Relaxed surfaces of Rh2As (Pnma)

Miller indices refer to the conventional cell with roughly a = 5.8 Å, b = 4.0 Å, c = 7.5 Å. A slab's termination, or an adsorbate's site, needn't be the most stable one. Unless it was free, the lattice is the bulk crystal's, which may come from another functional.

A (210) slab with CO added as an adsorbate (16 As, 1 C, 1 O and 32 Rh atoms), relaxed in RPBE with the first 24 atoms held:
50
Lattice="7.4774 0 0 0 9.9963 0 0 0 22.6279" pbc="T T F"
As 2.814 1.949 5.916
As 0.925 6.947 5.916
Rh 1.391 4.356 6.246
Rh 2.347 9.354 6.246
Rh 0.462 1.508 6.393
Rh 3.277 6.506 6.393
Rh 4.217 3.888 6.602
Rh 6.999 8.886 6.602
As 6.602 3.541 6.901
As 4.614 8.539 6.901
Rh 4.936 1.073 6.976
Rh 6.28 6.071 6.976
As 0.856 0.087 8.313
As 2.882 5.086 8.313
Rh 2.398 2.43 8.381
Rh 1.34 7.428 8.381
Rh 0.532 4.677 8.819
Rh 3.206 9.675 8.819
Rh 6.881 2.119 8.926
Rh 4.335 7.118 8.926
As 4.546 1.758 9.376
Rh 4.978 4.313 9.379
As 6.67 6.756 9.376
Rh 6.239 9.311 9.379
Rh 1.247 0.686 10.749
As 2.914 8.229 10.745
As 0.813 3.237 10.752
Rh 2.521 5.679 10.783
Rh 3.161 2.872 11.212
Rh 0.577 7.88 11.195
Rh 4.259 0.299 11.307
Rh 6.932 5.31 11.299
Rh 6.124 2.563 11.767
Rh 5.018 7.496 11.77
As 6.61 9.899 11.807
As 4.588 4.905 11.863
Rh 1.134 3.909 13.134
As 2.86 1.413 13.214
As 0.847 6.472 13.225
Rh 2.554 8.853 13.163
Rh 0.497 1.067 13.504
Rh 3.227 6.083 13.717
Rh 6.985 8.486 13.731
Rh 4.149 3.499 13.838
Rh 5.126 0.702 13.885
Rh 6.097 5.618 13.881
As 6.539 2.978 14.209
As 4.66 8.078 14.224
C 3.243 4.72 15.191
O 2.951 4.646 16.335

A (210) slab with CO added as an adsorbate (16 As, 1 C, 1 O and 32 Rh atoms), relaxed in RPBE with the first 24 atoms held:
50
Lattice="7.4774 0 0 0 9.9963 0 0 0 22.6279" pbc="T T F"
As 2.814 1.949 5.916
As 0.925 6.947 5.916
Rh 1.391 4.356 6.246
Rh 2.347 9.354 6.246
Rh 0.462 1.508 6.393
Rh 3.277 6.506 6.393
Rh 4.217 3.888 6.602
Rh 6.999 8.886 6.602
As 6.602 3.541 6.901
As 4.614 8.539 6.901
Rh 4.936 1.073 6.976
Rh 6.28 6.071 6.976
As 0.856 0.087 8.313
As 2.882 5.086 8.313
Rh 2.398 2.43 8.381
Rh 1.34 7.428 8.381
Rh 0.532 4.677 8.819
Rh 3.206 9.675 8.819
Rh 6.881 2.119 8.926
Rh 4.335 7.118 8.926
As 4.546 1.758 9.376
Rh 4.978 4.313 9.379
As 6.67 6.756 9.376
Rh 6.239 9.311 9.379
As 0.814 3.243 10.743
Rh 2.493 5.699 10.746
Rh 1.246 0.685 10.78
As 2.924 8.255 10.753
Rh 3.156 2.888 11.177
Rh 0.579 7.89 11.19
Rh 6.949 5.32 11.313
Rh 4.291 0.326 11.364
Rh 6.126 2.593 11.721
Rh 5.081 7.559 11.72
As 4.589 4.91 11.81
As 6.621 9.935 11.815
Rh 1.249 3.931 13.134
Rh 2.506 8.902 13.137
As 2.767 1.465 13.184
As 0.857 6.493 13.212
Rh 3.215 6.067 13.52
Rh 0.369 1.187 13.557
Rh 4.225 3.454 13.716
Rh 6.968 8.506 13.726
Rh 6.06 5.705 13.875
Rh 4.95 0.576 14.104
As 6.603 3.226 14.166
As 4.616 7.98 14.167
C 5.135 0.739 15.951
O 5.193 0.835 17.107

A (210) slab (20 As and 40 Rh atoms), relaxed in r2SCAN:
60
Lattice="7.374 0 0 0 9.8572 0 0 0 24.9027" pbc="T T F"
As 0.915 0.147 7.176
As 2.772 5.076 7.176
Rh 2.319 2.529 7.5
Rh 1.368 7.458 7.5
Rh 0.454 4.648 7.654
Rh 3.233 9.576 7.654
Rh 6.91 2.061 7.839
Rh 4.152 6.99 7.839
As 4.559 1.723 8.161
Rh 4.868 4.21 8.217
As 6.502 6.652 8.161
Rh 6.193 9.138 8.217
As 0.823 3.242 9.544
As 2.864 8.171 9.544
Rh 1.304 0.612 9.605
Rh 2.383 5.541 9.605
Rh 3.128 2.823 10.052
Rh 0.559 7.752 10.052
Rh 4.277 0.319 10.156
Rh 6.784 5.248 10.156
Rh 6.092 2.528 10.532
Rh 4.969 7.457 10.532
As 4.501 4.826 10.614
As 6.56 9.755 10.614
As 2.836 1.41 11.952
Rh 1.243 3.861 11.983
As 0.851 6.338 11.952
Rh 2.444 8.789 11.983
Rh 0.496 1.103 12.335
Rh 3.191 6.031 12.335
Rh 4.183 3.407 12.568
Rh 6.878 8.335 12.568
Rh 4.93 0.649 12.919
Rh 6.131 5.578 12.919
As 6.523 3.1 12.95
As 4.538 8.029 12.95
As 2.873 4.612 14.289
As 0.814 9.541 14.289
Rh 2.405 1.982 14.371
Rh 1.282 6.91 14.371
Rh 0.59 4.191 14.747
Rh 3.097 9.119 14.747
Rh 6.815 1.686 14.851
Rh 4.246 6.615 14.851
Rh 4.991 3.897 15.297
Rh 6.07 8.826 15.297
As 4.51 1.268 15.359
As 6.551 6.196 15.359
Rh 1.181 0.3 16.685
As 0.872 2.786 16.742
Rh 2.506 5.229 16.685
As 2.815 7.715 16.742
Rh 3.223 2.449 17.064
Rh 0.465 7.377 17.064
Rh 6.92 4.791 17.249
Rh 4.141 9.719 17.249
Rh 6.006 1.981 17.403
Rh 5.055 6.909 17.403
As 4.602 4.363 17.726
As 6.459 9.291 17.726

A (100) slab (8 As and 16 Rh atoms), relaxed in r2SCAN:
24
Lattice="3.9377 0 0 0 7.374 0 0 0 25.8069" pbc="T T F"
Rh 0.984 5.111 7.505
As 2.953 6.398 7.857
As 0.984 2.804 8.316
Rh 0.984 0.383 8.359
Rh 2.953 4.068 9.087
Rh 2.953 1.389 10.004
Rh 0.984 5.809 10.277
Rh 0.984 3.119 10.813
As 0.984 0.673 11.24
As 2.953 4.505 11.467
Rh 2.953 6.797 12.104
Rh 2.953 2.405 12.728
Rh 0.984 4.969 13.079
Rh 0.984 0.577 13.703
As 0.984 2.869 14.34
As 2.953 6.701 14.567
Rh 2.953 4.255 14.994
Rh 2.953 1.565 15.53
Rh 0.984 5.985 15.803
Rh 0.984 3.306 16.72
Rh 2.953 6.991 17.448
As 2.953 4.57 17.491
As 0.984 0.976 17.95
Rh 2.953 2.263 18.302

A (101) slab (12 As and 24 Rh atoms), relaxed in r2SCAN:
36
Lattice="3.9377 0 0 0 9.4613 0 0 0 27.047" pbc="T T F"
As 0.984 7.311 7.274
Rh 2.953 9.424 7.663
As 0.984 1.362 7.797
Rh 2.953 2.774 7.826
Rh 0.984 4.939 7.936
Rh 2.953 6.781 8.612
Rh 0.984 8.581 9.43
As 2.953 4.506 9.454
Rh 0.984 2.828 9.781
Rh 2.953 0.919 10.27
Rh 0.984 5.787 10.592
As 2.953 7.974 10.706
As 0.984 1.529 11.772
Rh 2.953 3.684 11.766
Rh 0.984 8.612 12.353
Rh 2.953 6.503 12.529
As 0.984 4.931 12.834
Rh 2.953 0.943 13.189
Rh 0.984 2.771 13.858
As 2.953 8.244 14.213
Rh 0.984 6.672 14.518
Rh 2.953 4.563 14.694
Rh 0.984 0.03 15.281
As 2.953 2.185 15.275
As 0.984 5.201 16.341
Rh 2.953 7.389 16.455
Rh 0.984 2.795 16.777
Rh 2.953 0.886 17.266
Rh 2.953 4.595 17.617
As 0.984 8.669 17.593
Rh 0.984 6.395 18.435
Rh 2.953 8.237 19.11
Rh 0.984 0.94 19.221
As 2.953 2.352 19.25
Rh 0.984 3.751 19.384
As 2.953 5.864 19.773

A (001) slab (8 As and 16 Rh atoms), relaxed in r2SCAN:
24
Lattice="3.9377 0 0 0 5.9279 0 0 0 27.9264" pbc="T T F"
Rh 0.984 2.996 7.375
As 2.953 1.517 7.539
Rh 2.953 5.06 7.988
Rh 0.984 0.841 8.98
As 0.984 4.405 9.26
Rh 2.953 2.73 9.687
Rh 2.953 5.801 10.87
As 0.984 1.45 11.28
Rh 0.984 3.85 11.573
Rh 2.953 2.147 12.654
As 2.953 4.546 12.955
Rh 0.984 0.227 13.4
Rh 0.984 3.19 14.526
As 2.953 1.582 14.972
Rh 2.953 5.111 15.272
Rh 0.984 0.886 16.353
As 0.984 4.414 16.646
Rh 2.953 2.837 17.057
Rh 2.953 5.694 18.239
As 0.984 1.441 18.667
Rh 0.984 3.805 18.946
Rh 2.953 2.096 19.938
As 2.953 4.481 20.387
Rh 0.984 0.032 20.551

A (112) slab (20 As and 40 Rh atoms), relaxed in r2SCAN:
60
Lattice="7.1166 0 0 -2.759 9.8697 0 0 0 25.5117" pbc="T T F"
As 0.347 0.008 7.292
As 4.911 2.654 7.33
Rh -0.619 4.506 7.37
Rh 2.654 1.842 7.753
Rh 1.483 6.53 7.827
Rh 4.058 7.629 7.807
Rh -0.321 8.855 7.948
Rh 4.978 0.055 8.107
As 1.517 3.994 8.234
Rh 3.828 4.664 8.296
As -1.018 6.551 8.419
Rh -0.079 2.03 8.462
As 2.449 7.786 9.584
As 2.813 0.467 9.754
Rh 4.563 2.339 9.758
Rh -2.39 9.555 9.929
Rh -0.656 4.393 10.164
Rh 1.948 5.384 10.23
Rh 4.492 6.643 10.344
Rh 0.059 7.54 10.451
Rh 1.807 2.519 10.611
As 6.547 1.697 10.912
Rh 2.064 9.695 10.947
As 3.981 4.294 10.969
Rh 2.281 0.147 12.131
As 0.309 5.586 12.072
As -2.126 8.143 12.16
Rh 2.574 7.354 12.45
Rh 4.272 2.263 12.652
Rh -0.154 3.226 12.695
Rh 2.333 4.464 12.817
Rh 5.023 5.426 12.86
Rh 6.722 0.335 13.062
As 1.87 2.103 13.44
Rh -0.102 7.542 13.38
As 1.546 9.416 13.352
As 5.314 3.396 14.543
As 2.748 5.992 14.6
Rh 4.473 7.864 14.565
Rh 0.372 5.17 14.9
Rh 2.119 0.15 15.061
Rh 4.803 1.047 15.168
Rh 0.231 2.305 15.282
Rh 2.835 3.297 15.348
Rh 1.81 8.004 15.583
Rh 4.733 5.351 15.754
As -0.634 7.223 15.758
As 4.088 9.773 15.928
Rh 2.258 5.66 17.049
As 3.197 1.138 17.092
Rh 5.467 3.026 17.216
As 0.662 3.696 17.277
Rh 4.318 7.634 17.405
Rh -0.259 8.705 17.563
Rh 5.237 0.06 17.704
Rh 0.696 1.16 17.685
Rh -0.475 5.848 17.759
Rh 2.798 3.183 18.142
As 4.384 5.035 18.182
As 1.832 7.682 18.22
